Relaxed surfaces of ZrGe (Pm-3m)

Miller indices refer to the conventional cell with roughly a = 3.3 Å. A slab's termination, or an adsorbate's site, needn't be the most stable one. Unless it was free, the lattice is the bulk crystal's, which may come from another functional.

A (211) slab (22 Ge and 22 Zr atoms), relaxed in r2SCAN with the first 16 atoms held:
44
Lattice="5.8295 0 0 0 9.5195 0 0 0 30.1142" pbc="T T F"
Ge 0.972 0 12.996
Zr 3.886 0 12.996
Ge 0.972 4.76 12.996
Zr 3.886 4.76 12.996
Zr 1.943 2.38 14.37
Ge 4.858 2.38 14.37
Zr 1.943 7.14 14.37
Ge 4.858 7.14 14.37
Zr 0 0 15.744
Ge 2.915 0 15.744
Zr 0 4.76 15.744
Ge 2.915 4.76 15.744
Ge 0.972 2.38 17.118
Zr 3.886 2.38 17.118
Ge 0.972 7.14 17.118
Zr 3.886 7.14 17.118
Ge 3.576 9.393 7.605
Zr 0.688 9.402 7.801
Ge 0.72 2.458 8.512
Ge 0.766 6.839 8.549
Zr 3.595 2.305 8.755
Zr 3.647 6.966 8.762
Ge 4.823 9.426 10
Zr 0.771 4.636 10.085
Ge 3.804 4.628 10.219
Zr 2.051 9.361 10.393
Zr 5.234 2.223 11.488
Ge 2.401 2.495 11.505
Ge 2.389 6.799 11.503
Zr 5.229 7.146 11.505
Ge 5.384 0.34 18.611
Ge 5.372 4.645 18.61
Zr 2.538 4.916 18.626
Zr 2.544 9.513 18.609
Zr 5.722 7.298 19.721
Ge 3.969 2.512 19.896
Zr 1.172 2.504 20.029
Ge 2.949 7.233 20.114
Zr 4.125 0.174 21.353
Zr 4.178 4.835 21.359
Ge 1.177 0.3 21.565
Ge 1.223 4.681 21.602
Zr 1.255 7.257 22.313
Ge 4.196 7.266 22.509

A (211) slab (11 Ge and 11 Zr atoms), relaxed in r2SCAN with the first 6 atoms held:
22
Lattice="4.7597 0 0 0 5.8295 0 0 0 28.7402" pbc="T T F"
Ge 0 0.972 12.996
Zr 0 3.886 12.996
Zr 2.38 1.943 14.37
Ge 2.38 4.858 14.37
Zr 0 0 15.744
Ge 0 2.915 15.744
Ge 0 2.098 7.327
Zr 0 5.013 7.642
Zr 2.38 2.238 8.686
Ge 2.38 5.261 8.848
Zr 0 0.773 10.218
Ge 0 3.764 10.199
Ge 2.38 2.351 11.535
Zr 2.38 5.262 11.677
Zr 2.38 4.454 17.063
Ge 2.38 1.535 17.205
Ge 0 0.122 18.541
Zr 0 3.114 18.522
Ge 2.38 4.455 19.892
Zr 2.38 1.648 20.054
Zr 0 4.703 21.098
Ge 0 1.788 21.413

A (221) slab (28 Ge and 28 Zr atoms), relaxed in r2SCAN with the first 26 atoms held:
56
Lattice="7.5258 0 0 -3.0103 9.031 0 0 0 30.7063" pbc="T T F"
Ge 5.268 4.265 11.988
Ge 3.763 8.78 11.988
Zr 0 2.509 12.548
Zr -1.505 7.024 12.548
Ge 2.258 0.753 13.109
Ge 0.753 5.268 13.109
Zr 3.01 3.512 13.67
Zr 1.505 8.028 13.67
Ge 5.268 1.756 14.231
Ge 3.763 6.271 14.231
Zr 0 0 14.792
Zr -1.505 4.515 14.792
Ge 0.753 2.759 15.353
Ge -0.753 7.275 15.353
Zr 3.01 1.003 15.914
Zr 1.505 5.519 15.914
Ge 3.763 3.763 16.475
Ge 2.258 8.278 16.475
Zr 6.021 2.007 17.036
Zr 4.515 6.522 17.036
Ge 0.753 0.251 17.597
Ge -0.753 4.766 17.597
Zr 1.505 3.01 18.158
Zr 0 7.526 18.158
Ge 3.763 1.254 18.719
Ge 2.258 5.77 18.719
Ge 1.243 1.109 7.758
Ge 5.336 2.012 8.045
Zr 2.868 3.199 8.28
Zr 0.733 8.871 8.338
Ge 2.93 6.031 8.535
Zr 3.97 8.509 9.159
Zr 5.384 4.669 9.318
Ge -0.019 2.729 9.402
Ge -1.095 7.207 9.711
Zr 0.813 5.274 10.366
Zr 1.921 0.888 10.527
Zr 5.007 1.641 10.83
Ge 2.996 3.495 10.901
Ge 1.227 8.027 10.853
Zr 3.28 6.16 11.561
Zr 4.246 3.874 19.146
Ge 4.53 6.54 19.806
Ge 6.299 2.007 19.853
Zr 2.518 8.394 19.876
Zr 1.089 0.115 20.179
Zr -0.813 4.76 20.34
Ge 1.095 2.828 20.995
Ge 0.019 7.305 21.304
Zr 2.142 5.366 21.388
Zr 3.555 1.526 21.547
Ge 4.596 4.003 22.172
Zr 6.792 1.163 22.369
Zr 4.658 6.835 22.427
Ge 2.19 8.022 22.661
Ge -1.243 8.926 22.948
